Relaxed surfaces of Zr5Sb3 (P63/mcm)

Miller indices refer to the conventional cell with roughly a = 8.4 Å, c = 5.7 Å. A slab's termination, or an adsorbate's site, needn't be the most stable one. Unless it was free, the lattice is the bulk crystal's, which may come from another functional.

A (0001) slab with Sb3Zr3 beyond the crystal's formula (Sb12Zr18, net moment 7 μB), relaxed in r2SCAN+rVV10:
30
Lattice="8.4725 0 0 -4.2363 7.3374 0 0 0 23.6299" pbc="T T F"
Sb 5.132 0 7.379
Sb 1.67 2.893 7.379
Sb -2.566 4.444 7.379
Zr 1.967 0 7.823
Zr -0.984 1.704 7.823
Zr 3.253 5.634 7.823
Zr 4.236 2.446 8.842
Zr 0 4.892 8.842
Zr 6.3 0 10.315
Zr 1.086 1.882 10.315
Zr -3.15 5.456 10.315
Sb 3.297 0 10.418
Sb -1.648 2.855 10.418
Sb 2.588 4.482 10.418
Zr 4.236 2.446 11.815
Zr 0 4.892 11.815
Sb 5.176 0 13.212
Sb 1.648 2.855 13.212
Sb -2.588 4.482 13.212
Zr 2.173 0 13.314
Zr -1.086 1.882 13.314
Zr 3.15 5.456 13.314
Zr 4.236 2.446 14.788
Zr 0 4.892 14.788
Zr 6.505 0 15.807
Zr 0.984 1.704 15.807
Zr -3.253 5.634 15.807
Sb 3.341 0 16.251
Sb -1.67 2.893 16.251
Sb 2.566 4.444 16.251

A (0001) slab with Sb3Zr3 beyond the crystal's formula (Sb24Zr38, net moment 7.8 μB), relaxed in r2SCAN+rVV10:
62
Lattice="8.4725 0 0 0 14.6749 0 0 0 26.5066" pbc="T T F"
Zr 8.422 9.775 7.619
Sb 0.914 7.29 8.667
Sb 5.787 10.208 8.667
Sb 1.658 11.809 8.653
Sb 5.176 14.645 8.847
Sb 1.762 2.92 8.851
Sb 5.983 4.453 8.86
Zr 6.383 7.34 9.173
Zr 3.106 9.154 9.224
Zr 7.374 12.751 9.182
Zr 1.953 0.02 9.262
Zr 7.685 1.485 9.341
Zr 3.434 5.868 9.353
Zr 4.324 2.443 10.275
Zr 0.08 4.896 10.271
Zr 4.165 12.204 10.266
Zr 8.403 9.788 10.381
Zr 5.115 8.997 11.721
Zr 0.889 12.987 11.729
Zr 1.231 1.973 11.801
Zr 5.439 5.38 11.803
Sb 7.539 7.321 11.84
Zr 2.033 7.407 11.758
Sb 2.471 10.299 11.843
Sb 6.671 11.719 11.827
Zr 6.314 14.612 11.794
Sb 3.313 14.671 11.84
Sb 6.939 2.784 11.857
Sb 2.701 4.564 11.87
Zr 4.316 2.443 13.22
Zr 0.081 4.888 13.212
Zr 8.391 9.786 13.295
Zr 4.156 12.231 13.287
Sb 5.771 10.111 14.636
Sb 1.533 11.891 14.649
Sb 5.159 0.004 14.666
Zr 2.159 0.063 14.712
Sb 1.801 2.956 14.68
Sb 6.002 4.375 14.663
Zr 6.439 7.268 14.749
Sb 0.934 7.354 14.667
Zr 3.033 9.295 14.704
Zr 7.242 12.701 14.705
Zr 7.583 1.688 14.777
Zr 3.358 5.678 14.786
Zr 0.069 4.886 16.126
Zr 4.307 2.471 16.241
Zr 8.392 9.779 16.235
Zr 4.148 12.232 16.231
Zr 5.038 8.807 17.154
Zr 0.788 13.19 17.165
Zr 6.52 14.655 17.244
Zr 1.098 1.924 17.325
Zr 5.367 5.521 17.282
Zr 2.09 7.335 17.333
Sb 2.489 10.222 17.647
Sb 3.296 0.03 17.66
Sb 6.71 11.755 17.656
Sb 2.685 4.467 17.84
Sb 7.559 7.385 17.84
Sb 6.814 2.866 17.854
Zr 0.051 4.9 18.888

A (0001) slab with Sb6Zr4 beyond the crystal's formula (Sb24Zr34, net moment 5.8 μB), relaxed in r2SCAN+rVV10:
58
Lattice="8.4725 0 0 0 14.6749 0 0 0 23.6299" pbc="T T F"
Sb 2.733 4.61 7.343
Sb 7.649 7.362 7.37
Sb 2.613 10.24 7.413
Sb 6.866 11.893 7.431
Sb 3.22 0.015 7.468
Sb 6.889 2.807 7.456
Zr 5.449 5.488 7.658
Zr 6.201 0.022 7.775
Zr 1.129 12.776 7.831
Zr 2.37 7.401 7.86
Zr 5.178 8.869 7.939
Zr 4.198 2.483 8.797
Zr 0.105 4.902 8.78
Zr 0.001 9.816 8.877
Zr 4.281 12.227 8.886
Zr 7.353 1.845 10.338
Sb 1.601 2.789 10.283
Sb 5.895 4.489 10.349
Zr 3.158 5.466 10.33
Zr 6.427 7.351 10.297
Sb 5.124 0.001 10.429
Sb 0.958 7.356 10.427
Zr 3.17 9.238 10.415
Sb 5.92 10.226 10.45
Zr 7.453 12.92 10.416
Zr 2.118 14.639 10.395
Sb 1.678 11.79 10.469
Zr 4.204 2.466 11.757
Zr 0.012 4.875 11.753
Zr 8.46 9.8 11.877
Zr 4.268 12.209 11.873
Sb 3.348 -0.001 13.201
Zr 6.355 0.036 13.235
Zr 1.019 1.755 13.214
Sb 6.794 2.885 13.161
Sb 2.553 4.449 13.18
Zr 5.303 5.436 13.215
Sb 7.514 7.319 13.203
Zr 2.046 7.323 13.333
Zr 5.315 9.209 13.3
Sb 2.578 10.186 13.281
Sb 6.871 11.886 13.347
Zr 1.119 12.83 13.292
Zr 4.191 2.448 14.744
Zr -0.001 4.859 14.753
Zr 8.367 9.773 14.85
Zr 4.275 12.192 14.833
Zr 3.294 5.806 15.691
Zr 7.343 1.899 15.799
Zr 6.103 7.273 15.77
Zr 2.271 14.653 15.855
Zr 3.024 9.187 15.972
Sb 1.607 2.782 16.199
Sb 5.859 4.435 16.217
Sb 1.583 11.868 16.174
Sb 5.253 14.66 16.162
Sb 0.824 7.313 16.259
Sb 5.74 10.065 16.287
